Relaxed structures from a DFT study of an N vacancy near the interface of Si3N4 on the polar faces of GaN

They can include metastable forms and reference structures, such as a clean host or a free molecule. Learned potentials proposed many of the starting structures, and made any amorphous part.

A periodic cell (Ga75H21N145Si50, charge +1), relaxed in HSE06:
291
Lattice="11.4786 0 0 -0.4415 11.4701 0 -0.2932 -0.2245 23.9293" pbc="T T T"
H 7.248 10.268 0.038
N 10.161 1.232 0.447
N 0.031 6.631 0.54
N 9.186 4.407 0.684
N 6.996 1.969 0.824
N 3.84 2.715 0.838
N 0.764 3.568 0.834
N 6.13 4.987 0.768
N 10.541 9.637 0.791
N 4.305 11.083 0.785
N 1.687 0.434 0.869
N 3.063 5.78 0.922
N 8.302 7.365 0.942
N 5.269 8.081 0.919
N 2.175 8.86 0.852
N 7.417 10.395 1.024
Ga 8.745 2.501 1.244
Ga 10.136 7.84 1.344
Ga 9.232 10.974 1.312
Ga 6.531 0.271 1.439
Ga 3.379 0.903 1.448
Ga 0.402 1.684 1.355
Ga 5.69 3.176 1.401
Ga 10.953 4.877 1.408
Ga 7.85 5.562 1.449
Ga 4.763 6.268 1.423
Ga 1.776 7.033 1.365
Ga 0.841 10.184 1.391
Ga 2.581 4.077 1.464
Ga 3.924 9.338 1.509
Ga 6.996 8.613 1.586
N 0.355 1.744 3.338
N 8.8 2.506 3.269
N 10.968 4.834 3.335
N 10.103 7.848 3.314
N 9.22 10.937 3.3
N 6.535 0.198 3.401
N 3.479 0.947 3.406
N 5.652 3.267 3.369
N 2.569 4 3.412
N 7.877 5.55 3.377
N 4.819 6.335 3.425
N 1.686 7.093 3.357
N 3.92 9.357 3.449
N 0.816 10.122 3.369
N 6.992 8.612 3.505
Ga 7.016 2.002 3.944
Ga 1.682 0.454 3.977
Ga 10.093 1.239 3.987
Ga 3.902 2.735 4.022
Ga 0.8 3.51 3.993
Ga 9.215 4.266 3.975
Ga 6.11 5.028 4.012
Ga 3.015 5.806 3.963
Ga -0.057 6.6 4.012
Ga 8.358 7.327 4.01
Ga 2.115 8.859 4.017
Ga 10.53 9.647 3.972
Ga 7.46 10.441 4
Ga 4.35 11.168 4.049
Ga 5.23 8.086 4.113
N 7.008 1.991 5.923
N 9.214 4.276 5.929
N 3.022 5.814 5.939
N 10.529 9.644 5.935
N 1.69 0.455 5.956
N 10.091 1.221 5.954
N 3.905 2.741 5.976
N 0.809 3.512 5.951
N 6.118 5.044 5.957
N -0.071 6.582 5.961
N 8.33 7.341 5.955
N 2.14 8.866 5.968
N 7.447 10.414 5.956
N 4.354 11.15 5.995
Ga 6.564 0.219 6.603
Ga 3.439 0.969 6.623
Ga 0.379 1.731 6.622
Ga 8.765 2.493 6.584
Ga 5.673 3.235 6.593
Ga 2.573 4.013 6.6
Ga 10.978 4.786 6.593
Ga 7.891 5.546 6.57
Ga 4.768 6.248 6.598
Ga 1.702 7.081 6.598
Ga 10.108 7.879 6.606
Ga 7.042 8.639 6.573
Ga 3.867 9.399 6.612
Ga 0.804 10.157 6.622
Ga 9.226 10.914 6.614
N 8.758 2.496 8.534
N 5.666 3.239 8.538
N 10.992 4.789 8.54
N 7.88 5.563 8.499
N 4.79 6.299 8.52
N 1.714 7.086 8.532
N 10.104 7.903 8.549
N 6.982 8.622 8.494
N 3.902 9.346 8.528
N 6.549 0.196 8.556
N 3.448 0.961 8.572
N 0.389 1.726 8.591
N 2.58 4.019 8.552
N 0.818 10.143 8.586
N 9.213 10.904 8.568
Ga 9.208 4.296 9.133
Ga -0.059 6.596 9.143
Ga 8.335 7.347 9.121
Ga 10.086 1.227 9.197
Ga 6.995 1.983 9.193
Ga 3.898 2.749 9.219
Ga 0.833 3.512 9.243
Ga 6.134 5.013 9.159
Ga 3.005 5.798 9.201
Ga 5.233 8.079 9.151
Ga 2.128 8.853 9.223
Ga 7.442 10.403 9.191
Ga 4.324 11.144 9.178
Ga 1.705 0.44 9.283
Ga 10.545 9.678 9.293
N 8.339 7.377 11.029
N 10.061 1.24 11.132
N 9.198 4.338 11.051
N 6.139 4.982 11.102
N 3.008 5.801 11.139
N -0.061 6.632 11.057
N 5.245 8.042 11.073
N 4.281 11.082 11.106
N 6.992 1.961 11.153
N 3.896 2.753 11.167
N 0.83 3.527 11.233
N 2.148 8.83 11.172
N 7.427 10.39 11.153
N 1.714 0.421 11.252
N 10.552 9.739 11.315
Ga 6.475 0.156 11.72
Ga 8.774 2.562 11.701
Ga 10.961 4.864 11.658
Ga 7.871 5.62 11.718
Ga 4.797 6.245 11.714
Ga 10.089 7.893 11.736
Ga 6.997 8.583 11.711
Ga 0.353 1.708 11.845
Ga 5.664 3.213 11.78
Ga 1.673 7.049 11.819
Ga 3.931 9.276 11.759
Ga 3.485 0.956 11.86
Ga 2.605 4.048 11.927
Ga 9.126 11 11.873
Ga 0.929 10.101 12.012
H 3.716 1.096 13.437
H 0.217 1.513 13.387
N 8.947 2.947 13.548
N 6.11 0.013 13.552
N 10.798 5.193 13.587
N 8.085 5.767 13.628
N 5.018 6.088 13.603
N 9.992 7.808 13.628
N 6.981 8.268 13.593
N 1.396 7.128 13.737
N 4.057 8.671 13.739
N 2.95 4.274 13.8
N 9.029 -0.008 13.933
N 5.578 3.123 13.871
H -0.016 4.529 14.013
N 1.564 9.81 13.955
H 6.548 3.378 14.089
Si 9.157 4.567 14.08
H 4.264 9.601 14.13
Si 8.398 7.407 14.154
Si 5.494 7.597 14.198
Si -0.222 6.83 14.267
Si 4.552 4.637 14.365
H 0.459 2.651 14.468
Si 2.38 8.333 14.483
H 9.326 10.97 14.486
Si 5.62 1.335 14.596
Si 6.964 11.176 14.624
Si 8.847 1.714 14.715
N 0.558 3.398 15.157
N 7.27 1.369 15.289
Si 2.179 3.908 15.275
Si 0.899 10.594 15.254
N 1.529 0.8 15.51
N 9.209 4.319 15.744
N 10.677 10.645 15.675
N 3.372 2.739 15.847
N 4.665 0.466 15.903
N 10.11 1.834 15.905
N 5.693 7.643 15.906
N 8.466 7.849 15.857
N 6.591 10.169 15.926
N -0.392 6.78 16.013
N 4.703 4.827 16.093
Si 10.619 3.457 16.174
N 2.806 8.038 16.168
Si -0.092 0.8 16.283
Si 3.027 1.177 16.281
H 9.044 5.103 16.36
N 1.95 5.251 16.405
Si 7.037 8.583 16.441
Si 9.804 7.576 16.899
Si 4.377 7.925 16.902
N 1.288 10.02 16.891
Si 5.275 10.862 16.92
Si 4.534 3.336 16.988
H 6.416 2.048 17.074
Si 3.444 5.39 17.208
Si 0.492 5.747 17.156
Si -0.363 10.192 17.296
N 4.246 9.575 17.521
N 11.069 4.211 17.615
Si 2.512 9.161 17.597
N 5.687 2.349 17.724
H 6.809 6.046 17.849
N 2.595 1.353 17.927
N 10.302 8.909 17.935
N -0.141 0.308 18.002
N 9.401 6.426 18.092
N 4.063 6.696 18.102
N 6.844 0.115 18.176
N 3.5 3.999 18.207
N 7.083 8.765 18.154
H 2.048 0.612 18.336
N 0.603 6.745 18.587
H 8.742 2.141 18.681
Si 7.931 5.988 18.802
Si 2.678 2.724 18.943
Si 7.369 10.357 18.88
N 9.655 2.206 19.12
Si 10.065 3.888 19.053
Si 5.903 1.272 19.156
N 8.359 4.424 19.346
N 2.113 8.844 19.332
Si 10.368 0.68 19.416
Si 10.568 6.511 19.377
N 8.979 10.67 19.497
Si 10.109 9.294 19.635
Si 6.503 8.12 19.718
Si 4.277 6.275 19.824
Si 1.605 7.263 19.934
N 4.983 -0.074 19.961
N 1.307 3.027 19.971
N 3.82 2.286 20.126
N 10.935 4.976 20.08
N 5.428 4.901 20.185
N 2.565 5.859 20.27
N 7.499 6.856 20.252
N 9.895 7.772 20.32
N 4.896 7.922 20.27
N 6.643 9.748 20.32
N 6.4 2.476 20.369
Si 7.111 4.043 20.439
N 2.143 0.315 20.507
Si 1.131 4.656 20.611
N -0.024 9.886 20.584
Si 1.72 10.059 20.573
Si 3.776 0.724 20.804
Si 4.899 3.359 20.76
Si 4.785 9.733 20.802
N 10.994 0.933 21.138
Si 1.135 1.597 21.052
H -0.382 10.698 21.1
N 0.697 7.361 21.548
Si 8.691 7.37 21.47
H 0.151 8.22 21.497
N 3.142 9.881 21.671
Si 7.264 10.085 21.917
N 8.373 0.272 22.156
N 7.363 4.301 22.18
N 0.778 4.828 22.324
N 8.197 8.734 22.334
N 4.519 3.628 22.42
N 9.546 6.024 22.365
N 5.533 10.138 22.407
H 7.567 0.822 22.468
N 4.074 0.93 22.483
Si 9.81 1.254 22.496
N 1.676 2.297 22.541
N 10.122 3.029 22.527
H 5.485 6.12 22.572
Si -0.167 6.232 22.635
Si 8.971 4.394 22.834
Si 5.785 4.721 22.937
Si 3.427 2.4 23.043
Si 0.38 3.35 23.038
Si 4.053 10.818 22.955
H 10.179 9.396 23.701
H 5.021 7.916 23.831
H 1.948 8.643 23.762
H 7.95 7.318 23.863

A periodic cell (Ga75H21N145Si50, net moment 1 μB), relaxed in HSE06:
291
Lattice="11.4786 0 0 -0.4415 11.4701 0 -0.2932 -0.2245 23.9293" pbc="T T T"
H 7.254 10.379 0.009
N 10.178 1.241 0.442
N 0.051 6.633 0.535
N 9.196 4.41 0.686
N 7 1.98 0.827
N 3.851 2.715 0.847
N 0.779 3.575 0.835
N 6.139 4.995 0.775
N 10.562 9.643 0.785
N 4.318 11.082 0.791
N 1.705 0.437 0.867
N 3.088 5.785 0.921
N 8.332 7.354 0.913
N 5.288 8.087 0.903
N 2.199 8.863 0.863
N 7.437 10.432 0.997
Ga 8.75 2.506 1.256
Ga 10.157 7.846 1.342
Ga 9.255 10.983 1.311
Ga 0.421 1.688 1.361
Ga 5.699 3.189 1.423
Ga 10.964 4.879 1.415
Ga 1.797 7.034 1.375
Ga 0.863 10.186 1.4
Ga 6.538 0.284 1.46
Ga 3.395 0.901 1.468
Ga 2.599 4.086 1.475
Ga 7.859 5.566 1.46
Ga 4.78 6.288 1.458
Ga 7.034 8.632 1.516
Ga 3.952 9.333 1.537
N 0.371 1.748 3.339
N 8.804 2.511 3.274
N 10.973 4.834 3.337
N 10.134 7.851 3.302
N 9.25 10.954 3.288
N 6.539 0.207 3.41
N 3.495 0.941 3.421
N 5.658 3.285 3.386
N 2.583 4.005 3.417
N 7.88 5.556 3.38
N 4.838 6.375 3.447
N 1.7 7.09 3.357
N 7.075 8.641 3.411
N 0.838 10.123 3.37
N 3.954 9.342 3.467
Ga 1.694 0.453 3.989
Ga 10.106 1.248 3.992
Ga 7.015 2.01 3.962
Ga 3.909 2.733 4.039
Ga 0.811 3.515 4.001
Ga 9.214 4.274 3.983
Ga 6.104 5.056 4.045
Ga 3.035 5.816 3.987
Ga -0.042 6.601 4.018
Ga 8.381 7.34 3.995
Ga 2.139 8.854 4.03
Ga 10.547 9.651 3.972
Ga 7.486 10.452 3.986
Ga 4.36 11.145 4.082
Ga 5.348 8.129 4.17
N 6.984 2.002 5.936
N 9.191 4.277 5.935
N 2.972 5.772 5.946
N 8.353 7.34 5.936
N 10.522 9.649 5.931
N 7.468 10.448 5.937
N 1.687 0.452 5.964
N 10.09 1.23 5.955
N 3.898 2.717 5.989
N 0.792 3.503 5.956
N 6.064 5.101 5.988
N -0.086 6.574 5.963
N 2.091 8.857 5.971
N 4.344 11.072 6.025
Ga 6.971 8.631 6.444
Ga 6.549 0.204 6.594
Ga 3.451 0.926 6.628
Ga 0.375 1.727 6.625
Ga 8.749 2.492 6.584
Ga 5.654 3.271 6.599
Ga 2.561 3.995 6.605
Ga 10.961 4.782 6.591
Ga 7.861 5.566 6.562
Ga 4.681 6.379 6.63
Ga 1.686 7.067 6.598
Ga 10.098 7.881 6.597
Ga 3.873 9.239 6.637
Ga 0.797 10.151 6.622
Ga 9.219 10.917 6.607
N 6.951 8.615 8.431
N 8.747 2.493 8.537
N 5.655 3.233 8.547
N 10.978 4.783 8.543
N 7.866 5.561 8.498
N 1.697 7.078 8.541
N 10.09 7.902 8.546
N 6.535 0.192 8.555
N 3.437 0.957 8.581
N 0.378 1.719 8.598
N 2.563 4.008 8.563
N 4.767 6.275 8.575
N 3.876 9.348 8.573
N 0.803 10.141 8.593
N 9.2 10.901 8.566
Ga 9.191 4.297 9.126
Ga -0.076 6.594 9.139
Ga 8.304 7.359 9.089
Ga 5.218 8.071 9.142
Ga 10.072 1.221 9.191
Ga 6.982 1.974 9.185
Ga 3.886 2.743 9.218
Ga 0.819 3.506 9.242
Ga 6.117 5.01 9.159
Ga 2.988 5.788 9.211
Ga 2.112 8.848 9.228
Ga 7.421 10.379 9.154
Ga 4.31 11.135 9.175
Ga 1.696 0.434 9.284
Ga 10.531 9.674 9.281
N 8.325 7.377 11.012
N 10.051 1.238 11.131
N 9.188 4.335 11.05
N 6.133 4.976 11.111
N -0.074 6.629 11.058
N 5.239 8.039 11.078
N 7.415 10.382 11.135
N 4.27 11.084 11.113
N 6.983 1.954 11.153
N 3.886 2.749 11.173
N 0.818 3.522 11.238
N 2.991 5.796 11.154
N 2.132 8.825 11.183
N 1.707 0.419 11.263
N 10.541 9.735 11.313
Ga 6.468 0.148 11.71
Ga 8.763 2.559 11.695
Ga 10.95 4.861 11.652
Ga 7.862 5.621 11.708
Ga 4.788 6.242 11.707
Ga 10.073 7.89 11.723
Ga 6.988 8.58 11.704
Ga 3.92 9.272 11.745
Ga 0.341 1.705 11.846
Ga 5.657 3.209 11.774
Ga 1.66 7.045 11.82
Ga 9.113 10.993 11.848
Ga 3.481 0.954 11.861
Ga 2.595 4.044 11.927
Ga 0.916 10.098 12.009
H 3.738 1.104 13.446
H 0.199 1.514 13.39
N 6.106 0.004 13.548
N 8.94 2.945 13.547
N 10.791 5.191 13.585
N 8.08 5.768 13.624
N 5.011 6.086 13.603
N 9.984 7.807 13.623
N 6.976 8.268 13.592
N 1.389 7.125 13.742
N 4.05 8.665 13.74
N 2.945 4.268 13.803
N 9.021 -0.008 13.932
N 5.571 3.12 13.872
H -0.021 4.53 14.008
N 1.56 9.808 13.961
H 6.541 3.372 14.088
Si 9.149 4.566 14.075
Si 8.393 7.406 14.148
H 4.258 9.599 14.123
Si 5.488 7.595 14.193
Si -0.23 6.829 14.261
Si 4.548 4.635 14.361
H 0.453 2.653 14.464
Si 2.375 8.33 14.482
H 9.319 10.968 14.477
Si 5.606 1.329 14.583
Si 6.958 11.174 14.62
Si 8.838 1.71 14.71
N 0.554 3.395 15.158
N 7.26 1.368 15.284
Si 2.175 3.904 15.276
Si 0.898 10.594 15.256
N 1.526 0.8 15.512
N 9.203 4.32 15.741
N 10.675 10.645 15.678
N 4.66 0.462 15.904
N 10.103 1.833 15.904
N 3.367 2.736 15.852
N 5.69 7.642 15.903
N 8.463 7.848 15.856
N 6.588 10.169 15.926
N -0.396 6.78 16.011
N 4.701 4.824 16.092
Si 10.612 3.457 16.17
N 2.803 8.037 16.171
Si -0.097 0.802 16.281
Si 3.025 1.174 16.283
H 9.043 5.107 16.354
N 1.949 5.248 16.407
Si 7.034 8.582 16.437
Si 9.803 7.577 16.896
Si 4.375 7.924 16.9
N 1.288 10.023 16.895
Si 5.274 10.862 16.918
Si 4.533 3.334 16.986
H 6.412 2.042 17.068
Si 3.444 5.387 17.208
Si 0.49 5.747 17.152
Si -0.363 10.195 17.297
N 4.245 9.573 17.521
N 11.065 4.21 17.611
Si 2.512 9.16 17.597
N 5.687 2.347 17.721
H 6.813 6.046 17.848
N 2.598 1.349 17.931
N 10.302 8.91 17.933
N -0.141 0.312 18.002
N 9.403 6.427 18.09
N 4.064 6.694 18.101
N 6.845 0.115 18.175
N 3.502 3.997 18.208
N 7.084 8.765 18.151
H 2.051 0.609 18.342
N 0.606 6.746 18.582
H 8.739 2.142 18.693
Si 7.934 5.988 18.801
Si 2.684 2.721 18.945
Si 7.371 10.357 18.876
N 9.656 2.206 19.123
Si 10.067 3.887 19.052
Si 5.904 1.274 19.156
N 8.362 4.425 19.347
N 2.115 8.843 19.332
Si 10.371 0.682 19.42
Si 10.573 6.51 19.373
N 8.982 10.67 19.496
Si 10.113 9.295 19.634
Si 6.507 8.121 19.717
Si 4.281 6.274 19.823
Si 1.608 7.262 19.932
N 4.986 -0.072 19.96
N 1.312 3.026 19.971
N 3.827 2.285 20.127
N 10.941 4.975 20.074
N 5.431 4.9 20.182
N 7.504 6.858 20.25
N 2.568 5.858 20.267
N 9.904 7.771 20.314
N 4.901 7.922 20.269
N 6.646 9.75 20.316
N 6.406 2.478 20.367
Si 7.116 4.046 20.444
N 2.149 0.315 20.511
Si 1.135 4.655 20.61
N -0.02 9.889 20.581
Si 1.726 10.059 20.576
Si 3.782 0.724 20.811
Si 4.904 3.36 20.765
Si 4.79 9.737 20.803
N 11 0.934 21.138
Si 1.141 1.598 21.057
H -0.378 10.701 21.097
N 0.703 7.36 21.544
Si 8.701 7.371 21.466
H 0.156 8.219 21.494
N 3.149 9.883 21.671
Si 7.273 10.087 21.913
N 8.381 0.277 22.15
N 7.369 4.304 22.182
N 0.787 4.829 22.32
N 8.213 8.74 22.318
N 4.527 3.626 22.423
N 9.556 6.025 22.36
N 5.541 10.143 22.402
H 7.575 0.824 22.467
N 4.082 0.929 22.486
Si 9.818 1.258 22.505
N 1.686 2.299 22.542
N 10.132 3.034 22.524
H 5.489 6.115 22.568
Si -0.155 6.233 22.64
Si 8.979 4.396 22.84
Si 0.391 3.353 23.043
Si 5.79 4.721 22.951
Si 4.063 10.818 22.966
Si 3.437 2.398 23.055
H 10.206 9.405 23.695
H 7.998 7.264 23.831
H 5.001 7.906 23.814
H 1.98 8.647 23.774

A periodic cell (Ga75H21N145Si50, charge -1), relaxed in HSE06:
291
Lattice="11.4786 0 0 -0.4415 11.4701 0 -0.2932 -0.2245 23.9293" pbc="T T T"
N 10.193 1.247 0.44
N 0.066 6.634 0.532
N 9.205 4.411 0.687
N 7.003 1.989 0.829
N 0.791 3.58 0.837
N 6.147 4.999 0.78
N 10.58 9.648 0.783
N 4.329 11.083 0.796
N 1.721 0.44 0.867
N 3.861 2.715 0.854
N 3.108 5.79 0.912
N 8.359 7.341 0.883
N 5.303 8.092 0.879
N 2.219 8.864 0.869
N 7.46 10.471 0.97
Ga 8.753 2.51 1.268
Ga 10.173 7.85 1.343
Ga 9.278 10.992 1.322
Ga 0.438 1.691 1.369
Ga 5.708 3.198 1.443
Ga 10.973 4.881 1.423
Ga 1.816 7.035 1.384
Ga 7.068 8.652 1.435
Ga 0.883 10.187 1.409
Ga 6.544 0.295 1.478
Ga 3.408 0.899 1.486
Ga 2.615 4.096 1.486
Ga 7.866 5.57 1.47
Ga 4.793 6.304 1.481
Ga 3.976 9.328 1.557
N 0.385 1.754 3.341
N 8.809 2.514 3.28
N 10.979 4.835 3.341
N 10.162 7.853 3.293
N 7.152 8.668 3.309
N 9.278 10.969 3.285
N 6.543 0.212 3.417
N 3.51 0.936 3.435
N 5.664 3.297 3.4
N 2.596 4.009 3.422
N 7.884 5.561 3.383
N 1.715 7.088 3.358
N 0.857 10.125 3.372
N 4.854 6.402 3.452
N 3.981 9.33 3.475
Ga 1.706 0.452 4.001
Ga 10.117 1.258 4
Ga 7.014 2.014 3.979
Ga 0.823 3.521 4.009
Ga 9.214 4.281 3.992
Ga 3.057 5.826 4.009
Ga -0.026 6.602 4.023
Ga 8.398 7.355 3.976
Ga 2.163 8.852 4.045
Ga 10.564 9.654 3.974
Ga 7.506 10.454 3.97
Ga 3.916 2.732 4.053
Ga 6.099 5.082 4.072
Ga 4.369 11.12 4.112
Ga 5.46 8.164 4.204
N 6.967 2.008 5.947
N 9.175 4.277 5.94
N 8.377 7.339 5.918
N 10.516 9.654 5.93
N 7.482 10.471 5.921
N 1.684 0.452 5.972
N 10.09 1.238 5.96
N 3.894 2.701 6.001
N 0.781 3.497 5.961
N 6.027 5.144 6.011
N 2.94 5.745 5.954
N -0.096 6.566 5.965
N 2.048 8.853 5.976
N 4.336 11.014 6.049
Ga 6.92 8.619 6.321
Ga 6.535 0.186 6.587
Ga 3.463 0.894 6.633
Ga 0.373 1.725 6.629
Ga 8.737 2.491 6.584
Ga 5.641 3.3 6.603
Ga 2.554 3.985 6.609
Ga 10.949 4.78 6.589
Ga 7.839 5.585 6.554
Ga 1.672 7.058 6.598
Ga 10.092 7.882 6.59
Ga 0.79 10.148 6.623
Ga 9.211 10.919 6.6
Ga 4.602 6.504 6.671
Ga 3.867 9.083 6.678
N 6.923 8.607 8.385
N 8.737 2.491 8.54
N 10.966 4.779 8.547
N 7.853 5.559 8.498
N 10.077 7.9 8.545
N 6.522 0.189 8.556
N 3.425 0.956 8.59
N 0.366 1.714 8.605
N 5.645 3.228 8.555
N 2.548 4 8.573
N 4.748 6.253 8.627
N 1.682 7.073 8.55
N 3.846 9.356 8.627
N 0.787 10.142 8.601
N 9.186 10.899 8.566
Ga 9.176 4.299 9.12
Ga -0.092 6.593 9.136
Ga 8.277 7.368 9.063
Ga 5.2 8.066 9.134
Ga 7.4 10.359 9.124
Ga 10.059 1.217 9.187
Ga 6.971 1.966 9.178
Ga 3.876 2.74 9.217
Ga 0.805 3.501 9.242
Ga 6.103 5.007 9.159
Ga 2.973 5.781 9.221
Ga 2.094 8.846 9.238
Ga 4.296 11.131 9.177
Ga 1.687 0.431 9.286
Ga 10.516 9.671 9.272
N 8.312 7.377 11.002
N 10.042 1.236 11.132
N 9.178 4.333 11.051
N 6.128 4.97 11.121
N -0.087 6.627 11.061
N 5.231 8.037 11.085
N 7.404 10.375 11.123
N 4.26 11.089 11.125
N 6.975 1.949 11.155
N 3.876 2.748 11.18
N 0.806 3.518 11.245
N 2.974 5.792 11.17
N 2.114 8.822 11.198
N 1.699 0.42 11.276
N 10.53 9.733 11.314
Ga 10.939 4.858 11.647
Ga 6.462 0.142 11.704
Ga 8.752 2.557 11.691
Ga 7.854 5.622 11.7
Ga 4.779 6.239 11.698
Ga 10.058 7.888 11.714
Ga 6.977 8.578 11.698
Ga 3.909 9.271 11.731
Ga 0.328 1.702 11.848
Ga 5.651 3.206 11.77
Ga 1.647 7.042 11.824
Ga 9.1 10.987 11.828
Ga 3.476 0.955 11.865
Ga 2.584 4.041 11.928
Ga 0.902 10.097 12.008
H 0.183 1.516 13.395
N 6.101 -0.004 13.547
H 3.76 1.115 13.457
N 8.933 2.944 13.547
N 10.783 5.191 13.586
N 8.075 5.768 13.623
N 5.002 6.084 13.604
N 9.977 7.807 13.62
N 6.97 8.268 13.594
N 1.381 7.123 13.75
N 4.041 8.661 13.744
N 2.939 4.263 13.808
N 9.011 -0.006 13.934
N 5.564 3.118 13.875
H -0.027 4.53 14.004
N 1.555 9.806 13.968
H 6.534 3.369 14.091
Si 9.142 4.565 14.071
Si 8.386 7.405 14.145
H 4.25 9.598 14.118
Si 5.48 7.594 14.189
Si -0.238 6.829 14.259
Si 4.543 4.633 14.358
H 0.445 2.654 14.461
Si 2.37 8.329 14.483
H 9.312 10.967 14.471
Si 5.59 1.323 14.571
Si 6.95 11.175 14.62
Si 8.828 1.708 14.708
N 0.548 3.392 15.161
N 7.248 1.367 15.282
Si 2.17 3.901 15.277
Si 0.895 10.593 15.26
N 1.52 0.8 15.516
N 9.197 4.321 15.74
N 10.672 10.645 15.682
N 4.653 0.457 15.906
N 10.094 1.832 15.905
N 3.36 2.733 15.857
N 5.685 7.641 15.903
N 8.46 7.847 15.856
N 6.584 10.169 15.928
N -0.401 6.779 16.011
N 4.696 4.821 16.092
Si 10.604 3.456 16.168
N 2.797 8.035 16.176
Si -0.103 0.803 16.28
Si 3.021 1.17 16.286
H 9.04 5.11 16.35
N 1.946 5.245 16.41
Si 7.029 8.581 16.434
Si 9.799 7.577 16.895
Si 4.372 7.922 16.899
N 1.287 10.026 16.902
Si 5.27 10.861 16.917
Si 4.53 3.332 16.985
H 6.405 2.036 17.062
Si 0.487 5.746 17.149
Si 3.442 5.385 17.208
Si -0.365 10.198 17.3
N 4.244 9.572 17.522
N 11.06 4.209 17.609
Si 2.51 9.159 17.598
N 5.685 2.345 17.719
H 6.815 6.045 17.847
N 2.597 1.345 17.935
N 10.3 8.911 17.933
N -0.144 0.315 18.003
N 9.403 6.427 18.09
N 4.064 6.691 18.101
N 7.083 8.764 18.149
N 6.843 0.115 18.175
N 3.502 3.995 18.209
H 2.052 0.606 18.348
N 0.608 6.745 18.58
H 8.737 2.141 18.701
Si 7.935 5.987 18.801
Si 2.687 2.718 18.948
Si 7.37 10.357 18.874
N 9.656 2.206 19.126
Si 10.067 3.887 19.052
Si 5.902 1.275 19.156
N 8.363 4.425 19.347
N 2.116 8.842 19.334
Si 10.372 0.683 19.425
Si 10.577 6.508 19.371
N 8.982 10.67 19.494
Si 10.113 9.294 19.634
Si 6.508 8.121 19.717
Si 4.283 6.271 19.822
Si 1.609 7.261 19.932
N 4.985 -0.072 19.958
N 1.315 3.024 19.972
N 3.833 2.282 20.127
N 10.944 4.973 20.07
N 5.433 4.898 20.179
N 7.507 6.858 20.248
N 2.57 5.856 20.264
N 9.909 7.769 20.311
N 4.902 7.919 20.268
N 6.646 9.749 20.313
N 6.409 2.478 20.367
Si 7.119 4.046 20.449
N 2.151 0.315 20.514
Si 1.137 4.653 20.611
N -0.019 9.89 20.579
Si 1.728 10.058 20.579
Si 3.785 0.722 20.816
Si 4.907 3.359 20.769
Si 4.792 9.739 20.804
N 11.004 0.933 21.14
Si 1.144 1.598 21.062
H -0.376 10.703 21.094
N 0.707 7.359 21.54
Si 8.708 7.37 21.463
H 0.159 8.216 21.492
N 3.152 9.884 21.672
Si 7.276 10.085 21.91
N 8.386 0.278 22.146
N 7.375 4.303 22.183
N 0.792 4.828 22.317
N 8.223 8.744 22.303
N 4.532 3.625 22.426
N 9.564 6.024 22.354
N 5.543 10.145 22.396
H 7.579 0.829 22.454
N 4.088 0.928 22.489
Si 9.824 1.26 22.515
N 1.693 2.3 22.543
N 10.14 3.036 22.522
H 5.496 6.108 22.562
Si -0.147 6.233 22.646
Si 8.986 4.395 22.844
Si 0.399 3.354 23.049
Si 5.795 4.72 22.963
Si 4.069 10.818 22.976
Si 3.445 2.396 23.066
H 10.228 9.415 23.694
H 8.051 7.198 23.798
H 4.977 7.896 23.791
H 2.002 8.65 23.78
H 7.004 10.298 23.909
